Relaxed crystal structures

YScHfSe5 (P3m1), relaxed in r2SCAN+rVV10:
{"group": "P3m1", "cell": {"a": 3.896, "c": 15.833}, "sites": [["Y", "1a", 0, 0, 0], ["Sc", "1b", "1/3", "2/3", 0.2329], ["Hf", "1a", 0, 0, 0.615], ["Se", "1a", 0, 0, 0.3157], ["Se", "1b", "1/3", "2/3", 0.5204], ["Se", "1b", "1/3", "2/3", 0.9053], ["Se", "1c", "2/3", "1/3", 0.1221], ["Se", "1c", "2/3", "1/3", 0.7092]]}

YScHfSe5 (C2/m), relaxed in r2SCAN+rVV10:
{"group": "C2/m", "cell": {"a": 6.704, "b": 19.229, "c": 6.973, "beta": 109.75}, "sites": [["Y", "2a", 0, 0, 0], ["Y", "2d", 0.5, 0, 0.5], ["Sc", "4g", 0, 0.3976, 0], ["Hf", "4g", 0, 0.2062, 0], ["Se", "4i", 0.739, 0, 0.2414], ["Se", "8j", 0.2538, 0.1055, 0.242], ["Se", "8j", 0.2549, 0.2991, 0.2318]]}

YScHfSe5 (P21/c), relaxed in r2SCAN+rVV10:
{"group": "P2_1/c", "cell": {"a": 7.903, "b": 7.479, "c": 11.961, "beta": 89.3}, "sites": [["Y", "4e", 0.9974, 0.0244, 0.1785], ["Sc", "4e", 0.5112, 0.0115, 0.1837], ["Hf", "4e", 0.2551, 0.5786, 0.0032], ["Se", "4e", 0.0366, 0.1636, 0.4075], ["Se", "4e", 0.4626, 0.1594, 0.3956], ["Se", "4e", 0.2564, 0.3285, 0.1782], ["Se", "4e", 0.266, 0.5492, 0.5009], ["Se", "4e", 0.2566, 0.8077, 0.2901]]}

YScHfSe5 (C2/m), relaxed in r2SCAN+rVV10:
{"group": "C2/m", "cell": {"a": 13.312, "b": 3.873, "c": 16.669, "beta": 100.07}, "sites": [["Hf", "4i", 0.3051, 0.5, 0.0936], ["Sc", "4i", 0.398, 0, 0.2907], ["Y", "4i", 0.1861, 0.5, 0.3956], ["Se", "4i", 0.5366, 0.5, 0.341], ["Se", "4i", 0.4399, 0, 0.1393], ["Se", "4i", 0.1612, 0, 0.0563], ["Se", "4i", 0.2586, 0.5, 0.2444], ["Se", "4i", 0.339, 0, 0.4395]]}

YScHfSe5 (Fddd), relaxed in r2SCAN+rVV10:
{"group": "Fddd", "origin": 1, "cell": {"a": 11.094, "b": 7.914, "c": 38.432}, "sites": [["Y", "16g", 0, 0, 0.252], ["Sc", "16g", 0, 0, 0.0515], ["Hf", "16g", 0, 0, 0.1468], ["Se", "16f", 0, 0.2382, 0], ["Se", "32h", 0.2468, 0.0076, 0.0524], ["Se", "32h", 0.2417, 0.0071, 0.1494]]}

YScHfSe5 (C2/m), relaxed in r2SCAN+rVV10:
{"group": "C2/m", "cell": {"a": 6.692, "b": 19.522, "c": 6.715, "beta": 110.38}, "sites": [["Sc", "2a", 0, 0, 0], ["Sc", "2d", 0.5, 0, 0.5], ["Y", "4g", 0, 0.3974, 0], ["Hf", "4g", 0, 0.2042, 0], ["Se", "4i", 0.7546, 0, 0.2636], ["Se", "8j", 0.2376, 0.0983, 0.2515], ["Se", "8j", 0.2641, 0.293, 0.2464]]}

YScHfSe5 (C2), relaxed in r2SCAN+rVV10:
{"group": "C2", "cell": {"a": 6.66, "b": 19.365, "c": 6.913, "beta": 109.44}, "sites": [["Sc", "2a", 0, 0, 0], ["Y", "2b", 0, 0.4996, 0.5], ["Y", "2a", 0, 0.3971, 0], ["Sc", "2a", 0, 0.6013, 0], ["Hf", "2a", 0, 0.2026, 0], ["Hf", "2a", 0, 0.7917, 0], ["Se", "4c", 0.7522, 0.004, 0.2446], ["Se", "4c", 0.2433, 0.1, 0.2349], ["Se", "4c", 0.2303, 0.8985, 0.2424], ["Se", "4c", 0.2597, 0.2924, 0.2396], ["Se", "4c", 0.2539, 0.7003, 0.2351]]}

YScHfSe5 (C2/m), relaxed in r2SCAN+rVV10:
{"group": "C2/m", "cell": {"a": 6.711, "b": 96.019, "c": 6.964, "beta": 109.57}, "sites": [["Y", "2a", 0, 0, 0], ["Y", "2d", 0.5, 0, 0.5], ["Y", "4g", 0, 0.4388, 0], ["Y", "4g", 0, 0.1222, 0], ["Y", "4h", 0, 0.0612, 0.5], ["Y", "4h", 0, 0.3778, 0.5], ["Sc", "4g", 0, 0.4796, 0], ["Sc", "4g", 0, 0.0408, 0], ["Sc", "4g", 0, 0.0815, 0], ["Sc", "4g", 0, 0.3979, 0], ["Sc", "4g", 0, 0.3569, 0], ["Hf", "4g", 0, 0.1633, 0], ["Hf", "4g", 0, 0.3183, 0], ["Hf", "4g", 0, 0.2018, 0], ["Hf", "4g", 0, 0.2793, 0], ["Hf", "4g", 0, 0.2405, 0], ["Se", "4i", 0.739, 0, 0.2401], ["Se", "8j", 0.2579, 0.0211, 0.2399], ["Se", "8j", 0.7579, 0.0401, 0.2398], ["Se", "8j", 0.2392, 0.0612, 0.2402], ["Se", "8j", 0.7581, 0.0823, 0.2397], ["Se", "8j", 0.2582, 0.1012, 0.24], ["Se", "8j", 0.7384, 0.1224, 0.2403], ["Se", "8j", 0.2529, 0.1434, 0.2424], ["Se", "8j", 0.7544, 0.1626, 0.2315], ["Se", "8j", 0.2506, 0.1821, 0.2354], ["Se", "8j", 0.7507, 0.2015, 0.2348], ["Se", "8j", 0.2511, 0.2209, 0.2356], ["Se", "8j", 0.751, 0.2403, 0.2351]]}

YScHfSe5 (P1), relaxed in r2SCAN+rVV10:
{"group": "P1", "cell": {"a": 6.721, "b": 6.673, "c": 32.084, "alpha": 90.12, "beta": 89.72, "gamma": 120.28}, "sites": [["Sc", "1a", 0, 0, 0], ["Hf", "1a", 0.3367, 0.6678, -0.0011], ["Hf", "1a", 0.6689, 0.3322, -0.0011], ["Y", "1a", 0.6678, -0.0003, 0.1063], ["Y", "1a", 0.3369, -0.0007, 0.2081], ["Sc", "1a", 0.6701, 0.6671, 0.2077], ["Sc", "1a", 0.0022, 0.3315, 0.2077], ["Y", "1a", 0.0062, -0.001, 0.3135], ["Y", "1a", 0.6754, -0.0014, 0.4152], ["Sc", "1a", 0.0085, 0.6663, 0.4148], ["Sc", "1a", 0.3408, 0.3307, 0.4148], ["Y", "1a", 0.3442, -0.0021, 0.5207], ["Y", "1a", 0.0163, 0.0012, 0.6242], ["Sc", "1a", 0.3485, 0.6692, 0.622], ["Hf", "1a", 0.6797, 0.3322, 0.6242], ["Hf", "1a", 0.0089, 0.0007, 0.8113], ["Hf", "1a", 0.3423, 0.6674, 0.8113], ["Hf", "1a", 0.6756, 0.334, 0.8113], ["Se", "1a", 0.665, 0.0002, 0.9539], ["Se", "1a", 0.0044, 0.6627, 0.9547], ["Se", "1a", 0.3418, 0.3376, 0.9547], ["Se", "1a", 0.3378, -0.0002, 0.0493], ["Se", "1a", 0.6619, 0.6619, 0.0491], ["Se", "1a", -0.0001, 0.3379, 0.0491], ["Se", "1a", 0.9967, -0.0004, 0.157], ["Se", "1a", 0.3397, 0.6535, 0.1569], ["Se", "1a", 0.6858, 0.3455, 0.1569], ["Se", "1a", 0.6804, -0.0009, 0.2564], ["Se", "1a", 0.9848, 0.6518, 0.256], ["Se", "1a", 0.3323, 0.3465, 0.256], ["Se", "1a", 0.3354, -0.0013, 0.3641], ["Se", "1a", 0.6782, 0.6528, 0.3641], ["Se", "1a", 0.0241, 0.3447, 0.3641], ["Se", "1a", 0.0191, -0.0015, 0.4635], ["Se", "1a", 0.3234, 0.651, 0.4632], ["Se", "1a", 0.6706, 0.3457, 0.4631], ["Se", "1a", 0.6795, 0.0065, 0.5711], ["Se", "1a", 0.0134, 0.6538, 0.5709], ["Se", "1a", 0.3667, 0.3456, 0.5709], ["Se", "1a", 0.3685, 0.0036, 0.67], ["Se", "1a", 0.6609, 0.6465, 0.669], ["Se", "1a", 0.0114, 0.3537, 0.669], ["Se", "1a", 0.6778, 0.0009, 0.7648], ["Se", "1a", 0.0108, 0.6677, 0.7648], ["Se", "1a", 0.344, 0.3341, 0.7648], ["Se", "1a", 0.3405, 0.0006, 0.859], ["Se", "1a", 0.6738, 0.6671, 0.859], ["Se", "1a", 0.0073, 0.334, 0.859]]}

YScHfSe5 (C2), relaxed in r2SCAN+rVV10:
{"group": "C2", "cell": {"a": 6.656, "b": 96.894, "c": 6.915, "beta": 108.97}, "sites": [["Y", "2b", 0, 0.5, 0.5], ["Y", "2b", 0, 0.0615, 0.5], ["Y", "2b", 0, 0.9385, 0.5], ["Y", "2b", 0, 0.3769, 0.5], ["Y", "2b", 0, 0.6233, 0.5], ["Y", "2a", 0, 0.3566, 0], ["Y", "2a", 0, 0.9183, 0], ["Y", "2a", 0, 0.4798, 0], ["Y", "2a", 0, 0.0414, 0], ["Y", "2a", 0, 0.6029, 0], ["Sc", "2a", 0, 0.8774, 0], ["Sc", "2a", 0, 0.3976, 0], ["Sc", "2a", 0, 0.4388, 0], ["Sc", "2a", 0, 0.9592, 0], ["Sc", "2a", 0, 0.0004, 0], ["Sc", "2a", 0, 0.5207, 0], ["Sc", "2a", 0, 0.5619, 0], ["Sc", "2a", 0, 0.0823, 0], ["Sc", "2a", 0, 0.1233, 0], ["Sc", "2a", 0, 0.6437, 0], ["Hf", "2a", 0, 0.1636, 0], ["Hf", "2a", 0, 0.6819, 0], ["Hf", "2a", 0, 0.2018, 0], ["Hf", "2a", 0, 0.7205, 0], ["Hf", "2a", 0, 0.2402, 0], ["Hf", "2a", 0, 0.7591, 0], ["Hf", "2a", 0, 0.2788, 0], ["Hf", "2a", 0, 0.7975, 0], ["Hf", "2a", 0, 0.3174, 0], ["Hf", "2a", 0, 0.8359, 0], ["Se", "4c", 0.7508, 0.0013, 0.2414], ["Se", "4c", 0.2497, 0.0201, 0.2371], ["Se", "4c", 0.731, 0.0416, 0.2408], ["Se", "4c", 0.2507, 0.0629, 0.2414], ["Se", "4c", 0.7499, 0.0816, 0.237], ["Se", "4c", 0.2319, 0.1033, 0.2418], ["Se", "4c", 0.751, 0.1241, 0.2429], ["Se", "4c", 0.2421, 0.1434, 0.2357], ["Se", "4c", 0.7519, 0.1632, 0.234], ["Se", "4c", 0.2483, 0.1823, 0.2372], ["Se", "4c", 0.7487, 0.2017, 0.2365], ["Se", "4c", 0.2488, 0.2208, 0.2371], ["Se", "4c", 0.7487, 0.2402, 0.2368], ["Se", "4c", 0.231, 0.9801, 0.2408], ["Se", "4c", 0.7497, 0.9586, 0.2371], ["Se", "4c", 0.2508, 0.9398, 0.2415], ["Se", "4c", 0.7311, 0.9186, 0.2407], ["Se", "4c", 0.2496, 0.897, 0.2373], ["Se", "4c", 0.7507, 0.8783, 0.2419], ["Se", "4c", 0.2282, 0.857, 0.242], ["Se", "4c", 0.7579, 0.8359, 0.238], ["Se", "4c", 0.2486, 0.8173, 0.2369], ["Se", "4c", 0.7487, 0.7978, 0.2362], ["Se", "4c", 0.2487, 0.7787, 0.2373], ["Se", "4c", 0.7488, 0.7593, 0.2367]]}

YScHfSe5 (Cmc21), relaxed in r2SCAN+rVV10:
{"group": "Cmc2_1", "cell": {"a": 3.804, "b": 12.698, "c": 16.039}, "sites": [["Sc", "4a", 0, 0.2964, 0.096], ["Hf", "4a", 0, 0.2863, 0.4026], ["Y", "4a", 0, 0.5361, 0.2479], ["Se", "4a", 0, 0.2023, 0.2477], ["Se", "4a", 0, 0.3436, 0.5576], ["Se", "4a", 0, 0.3543, 0.933], ["Se", "4a", 0, 0.0648, 0.6381], ["Se", "4a", 0, 0.0744, 0.8612]]}

YScHfSe5 (P2/c), relaxed in r2SCAN+rVV10:
{"group": "P2/c", "cell": {"a": 6.91, "b": 38.823, "c": 6.662, "beta": 108.87}, "sites": [["Y", "2e", 0, 0.1273, 0.25], ["Y", "2e", 0, 0.8202, 0.25], ["Y", "2f", 0.5, 0.0743, 0.25], ["Y", "2f", 0.5, 0.7674, 0.25], ["Sc", "2e", 0, 0.0253, 0.25], ["Sc", "2e", 0, 0.2322, 0.25], ["Sc", "2e", 0, 0.3339, 0.25], ["Sc", "2e", 0, 0.9251, 0.25], ["Hf", "2e", 0, 0.4276, 0.25], ["Hf", "2e", 0, 0.5236, 0.25], ["Hf", "2e", 0, 0.6194, 0.25], ["Hf", "2e", 0, 0.7146, 0.25], ["Se", "4g", 0.2326, 0.0251, 0.9943], ["Se", "4g", 0.2336, 0.2817, 0.4956], ["Se", "4g", 0.2349, 0.3307, 0.9946], ["Se", "4g", 0.2367, 0.4762, 0.4984], ["Se", "4g", 0.2365, 0.3804, 0.5002], ["Se", "4g", 0.2373, 0.4277, 0.9983], ["Se", "4g", 0.2392, 0.2336, -0.0014], ["Se", "4g", 0.2411, 0.0738, 0.5003], ["Se", "4g", 0.245, 0.1822, 0.4852], ["Se", "4g", 0.2452, 0.1248, 0.9854]]}
